Relaxed structures: Cmcm NaAlF4(010) on R-3m Sb2Te2Se(0001)

4 cells of NaAlF4(010) on 5 of Sb2Te2Se(0001), with [100] along [10-10]; the film is strained by +0.8% and +0.7% in the plane and −0.4% along its normal. The learned potential PET-MAD placed the film on the substrate, for up to three pairs of terminations. DFT then relaxed up to 6 Å on each side of the interface, with the rest of the substrate held and the rest of the film rigid, and the same atoms of each slab alone.

The interface (24 Al, 96 F, 24 Na, 30 Sb, 15 Se and 30 Te atoms), relaxed in r2SCAN+rVV10:
219
Lattice="0 7.273 0 -10.4977 -3.6365 0 0 0 64" pbc="T T F"
Te -8.393 -0.001 6.954
Te -4.194 -0.001 6.954
Te -10.493 3.635 6.954
Te -6.294 3.635 6.954
Te -2.095 3.635 6.954
Sb -8.394 -2.423 8.677
Sb -10.494 1.214 8.677
Sb -6.295 1.213 8.677
Sb -2.096 1.214 8.677
Sb -4.195 4.85 8.677
Se -10.492 -1.21 10.474
Se -6.293 -1.21 10.474
Se -8.392 2.427 10.474
Se -4.193 2.427 10.474
Se -2.094 6.063 10.474
Sb -8.398 0 12.267
Sb -4.199 0 12.267
Sb 0 0 12.267
Sb -6.299 3.636 12.267
Sb -2.099 3.637 12.267
Te -8.398 -2.424 14.002
Te -6.299 1.212 14.002
Te -2.099 1.212 14.002
Te -4.199 4.849 14.002
Te 0 4.849 14.002
Te -6.299 -1.212 17.111
Te -8.398 2.424 17.111
Te -4.199 2.424 17.111
Te 0 2.424 17.111
Te -2.099 6.061 17.111
Sb -8.398 0 18.845
Sb -4.199 0 18.845
Sb 0 0 18.845
Sb -6.299 3.636 18.845
Sb -2.099 3.637 18.845
Se -8.398 -2.424 20.627
Se -6.299 1.212 20.627
Se -2.099 1.212 20.627
Se -4.199 4.849 20.627
Se 0 4.849 20.627
Sb -6.299 -1.212 22.408
Sb -8.398 2.424 22.408
Sb -4.199 2.424 22.408
Sb 0 2.424 22.408
Sb -2.099 6.061 22.408
Te -8.398 0 24.142
Te -4.199 0 24.142
Te 0 0 24.142
Te -6.299 3.636 24.142
Te -2.099 3.637 24.142
Te -8.398 -2.424 27.251
Te -6.299 1.212 27.251
Te -2.099 1.212 27.251
Te -4.199 4.849 27.251
Te 0 4.849 27.251
Sb -6.299 -1.212 28.986
Sb -8.398 2.424 28.986
Sb -4.199 2.424 28.986
Sb 0 2.424 28.986
Sb -2.099 6.061 28.986
Se -8.397 -0.003 30.782
Se -4.192 0 30.773
Se -10.491 3.633 30.767
Se -6.303 3.633 30.768
Se -2.106 3.636 30.774
Sb -8.403 -2.423 32.576
Sb -10.495 1.171 32.559
Sb -6.308 1.173 32.558
Sb -2.101 1.197 32.554
Sb -4.202 4.832 32.553
Te -6.287 -1.224 34.305
Te -8.398 2.405 34.253
Te -4.205 2.409 34.258
Te -0.009 2.413 34.308
Te -2.091 6.045 34.256
Na -8.355 -1.213 37.241
F -9.717 -3.021 37.339
F -4.47 0.514 37.341
F -9.716 0.595 37.341
F -7.025 0.623 37.343
F -1.775 0.695 37.346
F -7.024 4.224 37.342
F -1.774 4.152 37.345
F -4.47 4.334 37.342
Na -3.208 2.424 37.387
Na -3.035 6.061 37.396
Na -8.384 2.424 37.508
Al -5.746 0.595 38.537
Al -0.495 0.619 38.538
Al -0.495 4.228 38.538
Al -5.745 4.253 38.538
F -5.658 2.424 38.579
F -0.557 6.06 38.561
F -5.832 -1.213 38.698
F -0.434 2.424 38.721
F -9.678 -3.104 39.834
F -4.432 0.595 39.837
F -1.805 0.594 39.841
F -9.68 0.68 39.836
F -7.055 0.681 39.84
F -7.056 4.167 39.838
F -4.433 4.253 39.838
F -1.807 4.254 39.839
F -8.368 -1.212 40.984
F -3.121 2.424 41.027
F -3.12 6.061 41.044
Al -8.369 0.614 41.104
Al -3.12 0.604 41.104
F -8.37 2.424 41.092
Al -8.369 4.234 41.104
Al -3.12 4.244 41.104
F -9.619 -3.031 42.362
F -9.619 0.606 42.362
F -7.121 0.606 42.364
F -4.37 0.606 42.362
F -1.873 0.606 42.364
F -7.121 4.242 42.364
F -4.37 4.242 42.362
F -1.873 4.242 42.364
Na -5.745 -1.212 42.703
Na -5.745 2.424 42.703
Na -0.496 2.424 42.703
Na -0.496 6.061 42.703
Na -8.37 0.605 44.329
Na -3.121 0.605 44.329
Na -8.37 4.241 44.329
Na -3.121 4.241 44.329
F -9.746 -1.215 44.669
F -6.996 -1.212 44.672
F -4.497 -1.215 44.669
F -9.746 2.421 44.669
F -6.996 2.424 44.672
F -4.497 2.421 44.669
F -1.747 2.424 44.672
F -1.747 6.061 44.672
Al -5.745 -1.214 45.929
Al -5.745 2.423 45.929
Al -0.496 2.423 45.929
Al -0.496 6.059 45.929
F -5.746 0.605 45.995
F -0.497 0.605 45.995
F -5.746 4.242 45.995
F -0.497 4.242 45.995
F -9.681 -1.213 47.19
F -7.055 -1.215 47.194
F -4.432 -1.213 47.19
F -9.681 2.423 47.19
F -7.055 2.421 47.194
F -4.432 2.423 47.19
F -1.806 2.421 47.194
F -1.806 6.058 47.194
F -8.37 0.606 48.387
F -3.121 0.606 48.387
F -8.37 4.243 48.387
F -3.121 4.243 48.387
Al -8.369 -1.212 48.453
Al -8.369 2.424 48.453
Al -3.121 2.424 48.453
Al -3.121 6.061 48.453
F -9.619 -1.213 49.712
F -7.121 -1.212 49.714
F -4.37 -1.213 49.712
F -9.619 2.424 49.712
F -7.121 2.424 49.714
F -4.37 2.424 49.712
F -1.873 2.424 49.714
F -1.873 6.061 49.714
Na -5.745 0.606 50.053
Na -0.496 0.606 50.053
Na -5.745 4.242 50.053
Na -0.496 4.242 50.053
Na -8.37 -1.213 51.679
Na -8.37 2.423 51.679
Na -3.121 2.423 51.679
Na -3.121 6.06 51.679
F -9.746 -3.034 52.019
F -9.746 0.603 52.019
F -6.996 0.606 52.022
F -4.497 0.603 52.019
F -1.747 0.606 52.022
F -6.996 4.242 52.022
F -4.497 4.239 52.019
F -1.747 4.242 52.022
F -5.747 -1.214 53.346
Al -5.744 0.604 53.279
Al -0.495 0.604 53.279
F -5.747 2.422 53.346
F -0.498 2.422 53.346
Al -5.744 4.24 53.279
Al -0.495 4.24 53.279
F -0.498 6.059 53.346
F -9.677 -3.035 54.544
F -9.677 0.602 54.544
F -4.428 0.602 54.544
F -4.428 4.238 54.544
F -7.056 0.602 54.551
F -1.807 0.602 54.551
F -7.056 4.239 54.551
F -1.807 4.239 54.551
F -8.371 -1.214 55.751
Al -8.37 0.604 55.847
Al -3.121 0.604 55.847
F -8.371 2.423 55.751
F -3.122 2.423 55.751
Al -8.37 4.24 55.847
Al -3.121 4.24 55.847
F -3.122 6.059 55.751
F -9.652 -3.033 57.048
Na -5.747 -1.214 57.041
F -9.652 0.604 57.048
F -4.403 0.604 57.048
Na -5.747 2.423 57.041
Na -0.498 2.423 57.041
F -4.403 4.24 57.048
Na -0.498 6.059 57.041
F -7.093 0.604 57.052
F -1.844 0.604 57.052
F -7.093 4.241 57.052
F -1.844 4.241 57.052

The strained slab of Cmcm NaAlF4(010) alone (24 Al, 96 F and 24 Na atoms), relaxed in r2SCAN+rVV10:
144
Lattice="0 7.273 0 -10.4977 -3.6365 0 0 0 33.6" pbc="T T F"
F -9.716 -3.03 6.942
F -9.716 0.606 6.942
F -7.026 0.606 6.946
F -4.467 0.606 6.942
F -1.777 0.606 6.946
F -7.026 4.243 6.946
F -4.467 4.243 6.942
F -1.777 4.243 6.946
Na -8.37 -1.211 6.957
Na -8.37 2.425 6.957
Na -3.121 2.425 6.957
Na -3.121 6.062 6.957
Al -5.745 0.605 8.147
Al -0.496 0.605 8.147
Al -5.745 4.242 8.147
Al -0.496 4.242 8.147
F -5.746 -1.213 8.244
F -5.745 2.424 8.244
F -0.496 2.424 8.244
F -0.496 6.06 8.244
F -9.679 -3.031 9.442
F -9.679 0.605 9.442
F -7.054 0.606 9.448
F -4.43 0.606 9.442
F -1.805 0.606 9.448
F -7.054 4.243 9.448
F -4.431 4.241 9.442
F -1.805 4.243 9.448
F -8.373 -1.212 10.643
F -8.372 2.424 10.643
F -3.124 2.424 10.643
F -3.123 6.061 10.643
Al -8.369 0.606 10.712
Al -3.12 0.606 10.712
Al -8.369 4.242 10.712
Al -3.12 4.242 10.712
F -9.619 -3.031 11.968
F -9.619 0.606 11.968
F -7.122 0.606 11.97
F -4.37 0.606 11.968
F -1.873 0.606 11.97
F -7.122 4.243 11.97
F -4.37 4.242 11.968
F -1.873 4.243 11.97
Na -5.745 -1.212 12.309
Na -5.745 2.424 12.309
Na -0.496 2.424 12.309
Na -0.496 6.061 12.309
Na -8.37 0.605 13.935
Na -3.122 0.605 13.935
Na -8.37 4.242 13.935
Na -3.122 4.242 13.935
F -9.746 -1.215 14.275
F -6.996 -1.212 14.278
F -4.497 -1.215 14.275
F -9.746 2.421 14.275
F -6.996 2.424 14.278
F -4.497 2.421 14.275
F -1.747 2.424 14.278
F -1.747 6.061 14.278
Al -5.745 -1.213 15.536
Al -5.745 2.423 15.536
Al -0.496 2.423 15.536
Al -0.496 6.06 15.536
F -5.746 0.606 15.601
F -0.497 0.606 15.601
F -5.746 4.242 15.601
F -0.497 4.242 15.601
F -9.681 -1.213 16.796
F -7.055 -1.215 16.8
F -4.432 -1.213 16.796
F -9.681 2.423 16.796
F -7.055 2.421 16.8
F -4.432 2.423 16.796
F -1.806 2.421 16.8
F -1.806 6.058 16.8
F -8.37 0.607 17.993
F -3.122 0.607 17.993
F -8.37 4.243 17.993
F -3.122 4.243 17.993
Al -8.37 -1.212 18.059
Al -8.37 2.424 18.059
Al -3.121 2.424 18.059
Al -3.121 6.061 18.059
F -9.619 -1.212 19.318
F -7.122 -1.212 19.32
F -4.37 -1.212 19.318
F -9.619 2.424 19.318
F -7.122 2.424 19.32
F -4.37 2.424 19.318
F -1.873 2.424 19.32
F -1.873 6.061 19.32
Na -5.745 0.606 19.659
Na -0.496 0.606 19.659
Na -5.745 4.243 19.659
Na -0.496 4.243 19.659
Na -8.37 -1.213 21.285
Na -8.37 2.423 21.285
Na -3.122 2.423 21.285
Na -3.122 6.06 21.285
F -9.746 -3.033 21.625
F -9.746 0.603 21.625
F -6.996 0.606 21.628
F -4.497 0.603 21.625
F -1.747 0.606 21.628
F -6.996 4.243 21.628
F -4.497 4.24 21.625
F -1.747 4.242 21.628
Al -5.744 0.604 22.885
Al -0.496 0.604 22.885
Al -5.744 4.24 22.885
Al -0.496 4.24 22.885
F -5.747 -1.214 22.953
F -5.747 2.422 22.953
F -0.498 2.422 22.953
F -0.498 6.059 22.953
F -9.677 -3.034 24.15
F -9.677 0.602 24.15
F -7.056 0.602 24.157
F -4.429 0.602 24.15
F -1.807 0.603 24.157
F -7.056 4.239 24.157
F -4.429 4.239 24.15
F -1.807 4.239 24.157
F -8.371 -1.213 25.357
F -8.371 2.423 25.357
F -3.122 2.423 25.357
F -3.122 6.06 25.357
Al -8.37 0.604 25.453
Al -3.121 0.604 25.453
Al -8.37 4.241 25.453
Al -3.121 4.241 25.453
Na -5.747 -1.213 26.647
Na -5.747 2.423 26.647
Na -0.498 2.423 26.647
Na -0.498 6.06 26.647
F -9.652 -3.033 26.655
F -9.652 0.604 26.655
F -7.093 0.604 26.658
F -4.403 0.604 26.655
F -1.844 0.604 26.658
F -7.093 4.241 26.658
F -4.403 4.24 26.655
F -1.844 4.241 26.658
